Relaxed point defects in Lu3Ga5O12 (Ia-3d)

Each is one defect in a periodic cell, named by the atoms that it adds and removes. Nearby atoms may have rearranged, and its site needn't be the most stable one. Unless it was free, the lattice is the bulk crystal's, which may come from another functional.

Br in place of one O atom (BrGa20Lu12O47, charge +1), loosely relaxed in r2SCAN:
80
Lattice="6.0858 6.0858 -6.0858 6.0858 6.0858 6.0858 6.0858 -6.0858 -6.0858" pbc="T T T"
O 11.822 0.73 -10.342
Ga 10.601 0.024 -9.178
O 13.395 2.342 -8.829
O 9.45 1.26 -8.395
Ga 12.203 3.05 -7.623
O 8.392 3.718 -7.424
O 7.918 -0.31 -6.807
O 6.767 -4.271 -6.414
O 11.488 1.839 -6.424
O 12.874 4.287 -6.426
Ga 12.113 -0.051 -6.322
Ga 9.118 -1.521 -6.118
Lu 9.154 1.501 -6.074
Lu 15.195 4.572 -6.069
Ga 9.173 4.602 -5.985
Ga 18.199 6.093 -6.03
O 6.829 1.868 -5.806
O 10.352 -0.308 -5.448
O 7.904 5.782 -5.386
O 13.98 6.434 -5.372
O 8.43 -2.697 -4.889
O 14.575 2.769 -4.898
O 9.814 3.333 -4.882
Lu 6.099 -3.028 -4.592
Ga 6.076 3.028 -4.573
Lu 12.101 3.272 -4.585
O 6.419 -0.683 -4.302
O 11.835 5.444 -4.245
O 8.798 1.189 -3.764
O 15.479 4.903 -3.723
O 9.456 7.305 -3.75
O 4.848 2.32 -3.386
O 7.302 3.716 -3.391
O 13.384 8.472 -3.352
Ga 3.109 -3.076 -3.104
Ga 9.117 -3.043 -3.062
Lu 4.604 0.017 -3.103
Ga 7.594 -0.008 -3.066
Lu 7.609 6.087 -3.089
Ga 9.107 3.018 -3.032
Ga 10.629 6.105 -3.018
Lu 13.675 6.12 -3.033
Lu 10.56 -0.04 -2.942
O 4.918 -2.353 -2.738
O 10.92 2.338 -2.732
O 13.363 3.722 -2.736
O 9.45 4.857 -2.378
O 8.766 -1.222 -2.338
O 2.795 1.071 -2.186
O 6.412 0.708 -1.855
O 5.726 5.341 -1.948
O 11.833 6.801 -1.829
Lu 6.077 3.01 -1.553
Ga 12.152 3.006 -1.536
Lu 12.082 9.108 -1.512
O 8.409 2.713 -1.225
O 3.723 3.362 -1.24
O 9.818 8.814 -1.24
O 7.92 6.414 -0.809
O 10.303 0.325 -0.691
O 4.307 -0.344 -0.634
O 11.472 4.259 -0.358
Ga 6.1 0.047 -0.015
Lu 3.079 1.541 0.022
Ga 9.097 1.527 -0.013
Lu 9.132 4.569 -0.032
Ga 12.174 6.084 -0.03
Ga 9.107 7.613 -0.033
O 6.769 4.258 0.246
O 5.4 1.86 0.32
O 11.409 10.337 0.383
O 10.336 6.425 0.661
O 9.853 2.697 1.172
Ga 6.101 3.086 1.508
Br 6.798 6.776 1.932
O 8.896 4.808 2.329
O 4.856 3.764 2.69
Ga 9.107 9.107 3.041
Ga 7.957 5.529 3.738
O 6.281 5.33 4.363

Br in place of one O atom (BrGa20Lu12O47, charge -1), loosely relaxed in r2SCAN:
80
Lattice="6.0858 6.0858 -6.0858 6.0858 6.0858 6.0858 6.0858 -6.0858 -6.0858" pbc="T T T"
O 11.82 0.738 -10.363
Ga 10.634 -0.009 -9.203
O 13.389 2.341 -8.822
O 9.478 1.178 -8.442
Ga 12.198 3.051 -7.613
O 8.34 3.127 -7.302
O 7.917 -0.319 -6.761
O 6.776 -4.289 -6.456
O 11.488 1.845 -6.405
O 12.905 4.284 -6.438
Ga 12.12 -0.033 -6.292
Ga 9.037 4.646 -6.288
Ga 9.14 -1.515 -6.077
Lu 15.222 4.565 -6.09
Lu 9.125 1.533 -6.05
Ga 6.076 6.053 -6.048
O 6.741 1.786 -5.718
O 10.385 -0.319 -5.401
O 14.024 6.424 -5.386
O 7.876 5.761 -5.249
O 9.774 3.461 -4.953
O 8.415 -2.723 -4.896
O 14.587 2.794 -4.925
Lu 6.077 -3.061 -4.583
Ga 6.097 3.032 -4.551
Lu 12.048 3.303 -4.606
O 6.398 -0.726 -4.257
O 11.885 5.472 -4.23
O 8.809 1.214 -3.761
O 15.504 4.878 -3.751
O 9.478 7.314 -3.753
O 4.895 2.346 -3.366
O 7.311 3.729 -3.362
O 13.351 8.404 -3.407
Ga 7.598 0.01 -3.081
Ga 15.219 3.05 -3.059
Ga 9.121 3.076 -3.08
Lu 7.63 6.085 -3.083
Ga 15.222 9.069 -3.054
Lu 10.586 -0.064 -2.956
Lu 4.57 0.007 -3.023
Ga 10.645 6.11 -3.033
Lu 13.701 6.103 -3.001
O 10.919 2.378 -2.762
O 4.885 -2.377 -2.708
O 13.355 3.766 -2.745
O 8.775 -1.219 -2.361
O 9.467 4.883 -2.357
O 2.86 1.3 -2.306
O 6.455 0.739 -1.857
O 5.757 5.363 -1.938
O 11.841 6.765 -1.804
Ga 12.163 3.018 -1.554
Lu 6.084 3.024 -1.548
Lu 12.132 9.063 -1.509
O 8.441 2.737 -1.222
O 3.773 3.428 -1.215
O 9.823 8.798 -1.246
O 7.919 6.421 -0.777
O 10.326 0.335 -0.702
O 4.423 -0.298 -0.593
O 11.474 4.233 -0.336
Ga 6.155 0.074 0.001
Lu 3.084 1.505 -0.04
Ga 9.126 1.537 -0.024
Lu 9.107 4.567 0.034
Ga 12.155 6.06 0.013
Ga 9.116 7.612 -0.017
O 5.414 1.887 0.305
O 6.777 4.278 0.256
O 11.425 10.323 0.392
O 10.312 6.399 0.694
O 9.848 2.689 1.198
Ga 6.095 3.099 1.501
Br 6.834 6.813 1.976
O 8.83 4.772 2.347
O 4.844 3.741 2.679
Ga 3.037 3.03 3.012
Ga 8.039 5.619 3.918
O 6.222 5.25 4.325

Br in place of one O atom (BrGa20Lu12O47, atomic moments summing to 0.8 μB), loosely relaxed in r2SCAN:
80
Lattice="6.0858 6.0858 -6.0858 6.0858 6.0858 6.0858 6.0858 -6.0858 -6.0858" pbc="T T T"
Ga 12.131 -0.014 -12.13
O 11.825 0.734 -10.359
Ga 10.62 0.004 -9.199
Ga 9.16 2.995 -9.147
O 13.392 2.34 -8.829
O 9.463 1.204 -8.429
Ga 12.199 3.047 -7.621
O 8.393 3.288 -7.298
O 7.912 -0.309 -6.784
O 6.774 -4.281 -6.445
O 11.484 1.844 -6.416
O 12.879 4.29 -6.439
Ga 12.106 -0.041 -6.314
Ga 9.094 4.604 -6.151
Ga 9.129 -1.505 -6.094
Lu 9.119 1.533 -6.07
Lu 15.204 4.569 -6.086
O 6.761 1.814 -5.754
O 10.37 -0.307 -5.42
O 13.997 6.429 -5.388
O 7.889 5.764 -5.328
O 8.42 -2.706 -4.895
O 14.575 2.788 -4.92
O 9.799 3.418 -4.904
Lu 6.084 -3.044 -4.589
Ga 6.085 3.034 -4.564
Lu 12.067 3.293 -4.6
O 6.405 -0.706 -4.28
O 11.852 5.465 -4.25
O 8.799 1.205 -3.763
O 9.462 7.308 -3.762
O 15.493 4.891 -3.749
O 4.877 2.343 -3.378
O 7.308 3.728 -3.382
O 13.364 8.435 -3.381
Lu 4.589 0.019 -3.074
Ga 7.592 0.003 -3.076
Ga 9.115 3.049 -3.056
Ga 15.208 3.049 -3.057
Lu 7.622 6.083 -3.092
Lu 10.57 -0.05 -2.957
Ga 10.633 6.109 -3.031
Lu 13.687 6.11 -3.024
O 4.901 -2.368 -2.727
O 10.92 2.355 -2.746
O 13.353 3.758 -2.747
O 8.769 -1.219 -2.353
O 9.459 4.874 -2.359
O 2.847 1.257 -2.274
O 5.744 5.353 -1.951
O 6.426 0.721 -1.859
O 11.834 6.778 -1.82
Lu 6.081 3.021 -1.554
Ga 12.157 3.018 -1.55
Lu 12.117 9.08 -1.511
O 8.423 2.726 -1.226
O 3.757 3.417 -1.225
O 9.822 8.803 -1.247
O 7.912 6.419 -0.796
O 10.314 0.334 -0.7
O 4.34 -0.324 -0.641
O 11.468 4.244 -0.346
Ga 6.116 0.057 -0.016
Lu 3.079 1.54 -0.016
Ga 9.109 1.535 -0.016
Lu 9.11 4.571 0
Ga 12.157 6.07 -0.01
Ga 9.106 7.615 -0.029
O 5.4 1.869 0.305
O 6.771 4.269 0.253
O 11.415 10.332 0.383
O 10.31 6.405 0.68
O 9.836 2.705 1.19
Ga 6.093 3.088 1.503
Br 6.813 6.801 1.95
O 8.851 4.797 2.388
O 4.848 3.75 2.684
Ga 3.034 3.034 3.015
Ga 7.992 5.662 3.835
O 6.257 5.276 4.341

Br in place of one O atom (BrGa20Lu12O47, charge +1), loosely relaxed in HSE06:
80
Lattice="6.0858 6.0858 -6.0858 6.0858 6.0858 6.0858 6.0858 -6.0858 -6.0858" pbc="T T T"
Ga 12.115 0.006 -12.114
O 11.823 0.722 -10.342
Ga 10.604 0.029 -9.179
O 13.393 2.348 -8.828
O 9.449 1.262 -8.406
Ga 12.203 3.049 -7.621
O 8.4 3.718 -7.422
O 7.92 -0.311 -6.803
O 6.757 -4.27 -6.417
O 11.495 1.84 -6.422
O 12.868 4.28 -6.421
Ga 12.108 -0.051 -6.323
Ga 9.118 -1.521 -6.119
Lu 9.153 1.499 -6.072
Lu 15.196 4.569 -6.065
Ga 9.173 4.603 -5.986
O 6.821 1.87 -5.806
O 10.35 -0.31 -5.46
O 7.909 5.782 -5.388
O 13.98 6.434 -5.384
O 8.44 -2.698 -4.891
O 14.59 2.764 -4.895
O 9.808 3.333 -4.884
Lu 6.102 -3.028 -4.594
Ga 6.077 3.027 -4.571
Lu 12.093 3.271 -4.584
O 6.42 -0.674 -4.302
O 11.836 5.448 -4.239
O 8.803 1.182 -3.754
O 15.48 4.912 -3.718
O 9.457 7.304 -3.742
O 4.847 2.329 -3.385
O 7.302 3.705 -3.388
O 13.379 8.481 -3.351
Ga 3.11 -3.074 -3.107
Ga 9.116 -3.045 -3.061
Lu 4.601 0.019 -3.107
Ga 7.593 -0.009 -3.066
Lu 7.612 6.086 -3.088
Ga 9.108 3.015 -3.029
Ga 15.194 3.031 -3.049
Ga 10.63 6.106 -3.018
Lu 13.674 6.124 -3.036
Lu 10.563 -0.042 -2.937
O 4.922 -2.358 -2.739
O 10.923 2.343 -2.734
O 13.363 3.712 -2.74
O 9.45 4.859 -2.386
O 8.766 -1.22 -2.345
O 2.789 1.059 -2.191
O 6.41 0.7 -1.86
O 5.726 5.354 -1.949
O 11.832 6.794 -1.829
Lu 6.079 3.009 -1.55
Ga 12.154 3.005 -1.54
Lu 12.081 9.108 -1.51
O 8.416 2.713 -1.221
O 3.711 3.361 -1.244
O 9.81 8.812 -1.236
O 7.921 6.415 -0.797
O 10.3 0.323 -0.686
O 4.31 -0.344 -0.62
O 11.481 4.257 -0.361
Ga 6.099 0.048 -0.017
Lu 3.08 1.54 0.019
Ga 9.098 1.526 -0.013
Lu 9.131 4.571 -0.033
Ga 12.175 6.083 -0.032
Ga 9.109 7.61 -0.031
O 5.407 1.865 0.321
O 6.761 4.259 0.25
O 11.417 10.335 0.386
O 10.335 6.421 0.652
O 9.844 2.698 1.169
Ga 6.098 3.089 1.511
Br 6.805 6.781 1.926
O 8.887 4.81 2.336
O 4.856 3.759 2.693
Ga 7.948 5.533 3.732
O 6.283 5.334 4.363

Br in place of one O atom (BrGa20Lu12O47, atomic moments summing to 0.8 μB), loosely relaxed in HSE06:
80
Lattice="6.0858 6.0858 -6.0858 6.0858 6.0858 6.0858 6.0858 -6.0858 -6.0858" pbc="T T T"
Ga 12.134 -0.015 -12.13
O 11.823 0.726 -10.361
Ga 10.619 0.005 -9.201
Ga 9.156 3.001 -9.145
O 13.389 2.347 -8.828
O 9.461 1.205 -8.446
Ga 12.198 3.045 -7.62
O 8.402 3.289 -7.293
O 7.915 -0.31 -6.779
O 6.768 -4.279 -6.448
O 11.491 1.843 -6.414
O 12.872 4.282 -6.435
Ga 12.102 -0.042 -6.317
Ga 9.129 -1.505 -6.095
Lu 9.12 1.531 -6.068
Ga 9.096 4.603 -6.148
Lu 15.205 4.566 -6.085
O 6.752 1.814 -5.752
O 10.371 -0.31 -5.429
O 13.995 6.428 -5.399
O 7.892 5.763 -5.335
O 8.429 -2.707 -4.897
O 14.592 2.781 -4.921
O 9.797 3.413 -4.903
Lu 6.082 -3.044 -4.589
Ga 6.085 3.036 -4.563
Lu 12.06 3.294 -4.597
O 6.406 -0.697 -4.278
O 11.851 5.47 -4.245
O 8.804 1.199 -3.755
O 9.464 7.308 -3.752
O 15.494 4.892 -3.744
O 4.878 2.351 -3.378
O 7.309 3.717 -3.38
O 13.358 8.443 -3.381
Ga 9.119 -3.051 -3.069
Lu 4.587 0.02 -3.077
Ga 7.594 0.003 -3.076
Ga 9.116 3.048 -3.052
Ga 15.206 3.047 -3.059
Lu 7.622 6.082 -3.092
Lu 10.574 -0.053 -2.952
Ga 10.634 6.109 -3.029
Lu 13.686 6.109 -3.027
O 4.903 -2.373 -2.726
O 10.922 2.362 -2.746
O 13.349 3.75 -2.749
O 8.77 -1.216 -2.361
O 9.459 4.876 -2.366
O 2.842 1.255 -2.281
O 5.743 5.363 -1.952
O 6.424 0.713 -1.864
O 11.834 6.773 -1.821
Lu 6.079 3.019 -1.553
Ga 12.158 3.018 -1.551
Lu 12.12 9.081 -1.511
O 8.428 2.725 -1.222
O 3.747 3.417 -1.224
O 9.816 8.799 -1.245
O 7.912 6.42 -0.785
O 10.312 0.334 -0.694
O 4.337 -0.324 -0.632
O 11.478 4.242 -0.346
Ga 6.113 0.057 -0.018
Lu 3.081 1.538 -0.014
Ga 9.109 1.534 -0.015
Lu 9.107 4.57 0
Ga 12.159 6.069 -0.011
Ga 9.109 7.611 -0.029
O 5.407 1.873 0.308
O 6.763 4.27 0.257
O 11.426 10.331 0.382
O 10.309 6.401 0.672
O 9.824 2.707 1.189
Ga 6.091 3.091 1.504
Br 6.818 6.809 1.941
O 8.845 4.802 2.396
O 4.848 3.745 2.686
Ga 7.984 5.677 3.822
O 6.263 5.286 4.339

Br in place of one O atom (BrGa20Lu12O47, charge -1), loosely relaxed in HSE06:
80
Lattice="6.0858 6.0858 -6.0858 6.0858 6.0858 6.0858 6.0858 -6.0858 -6.0858" pbc="T T T"
O 11.818 0.73 -10.364
Ga 10.633 -0.008 -9.204
O 13.387 2.347 -8.823
O 9.476 1.179 -8.458
Ga 12.199 3.049 -7.612
O 8.345 3.126 -7.301
O 7.919 -0.32 -6.757
O 6.768 -4.286 -6.458
O 11.494 1.844 -6.406
O 12.9 4.274 -6.433
Ga 12.116 -0.033 -6.296
Ga 9.041 4.649 -6.286
Ga 9.139 -1.516 -6.079
Lu 15.222 4.561 -6.089
Lu 9.124 1.532 -6.048
Ga 6.079 6.053 -6.047
O 6.733 1.787 -5.716
O 10.383 -0.32 -5.412
O 14.024 6.423 -5.397
O 7.877 5.762 -5.251
O 9.771 3.456 -4.955
O 8.425 -2.724 -4.898
O 14.606 2.788 -4.925
Lu 6.076 -3.06 -4.585
Ga 6.095 3.032 -4.55
Lu 12.038 3.303 -4.605
O 6.398 -0.716 -4.255
O 11.884 5.475 -4.223
O 8.811 1.209 -3.754
O 15.507 4.879 -3.745
O 9.48 7.314 -3.744
O 4.898 2.353 -3.363
O 7.311 3.717 -3.363
O 13.347 8.411 -3.409
Ga 7.598 0.009 -3.082
Ga 9.12 3.075 -3.077
Lu 7.631 6.085 -3.083
Ga 15.219 9.074 -3.053
Lu 10.588 -0.064 -2.952
Lu 4.567 0.006 -3.022
Ga 10.646 6.111 -3.031
Lu 13.701 6.099 -3.001
O 10.919 2.387 -2.761
O 4.888 -2.381 -2.706
O 13.351 3.758 -2.748
O 8.774 -1.217 -2.37
O 9.467 4.885 -2.366
O 2.855 1.3 -2.316
O 6.454 0.73 -1.862
O 5.755 5.373 -1.94
O 11.841 6.761 -1.804
Ga 12.163 3.018 -1.556
Lu 6.085 3.021 -1.546
Lu 12.138 9.064 -1.509
O 8.446 2.737 -1.217
O 3.765 3.427 -1.213
O 9.818 8.795 -1.245
O 7.921 6.423 -0.767
O 10.323 0.333 -0.696
O 4.428 -0.295 -0.581
O 11.484 4.232 -0.337
Ga 6.156 0.076 0.001
Lu 3.085 1.501 -0.042
Ga 9.127 1.536 -0.022
Lu 9.104 4.568 0.037
Ga 12.156 6.061 0.013
Ga 9.12 7.609 -0.017
O 5.422 1.892 0.307
O 6.769 4.281 0.259
O 11.436 10.321 0.391
O 10.311 6.396 0.687
O 9.839 2.691 1.197
Ga 6.092 3.103 1.503
Br 6.836 6.822 1.971
O 8.822 4.776 2.354
O 4.845 3.739 2.682
Ga 3.037 3.029 3.013
Ga 9.132 9.132 3.024
Ga 8.033 5.625 3.913
O 6.225 5.263 4.323
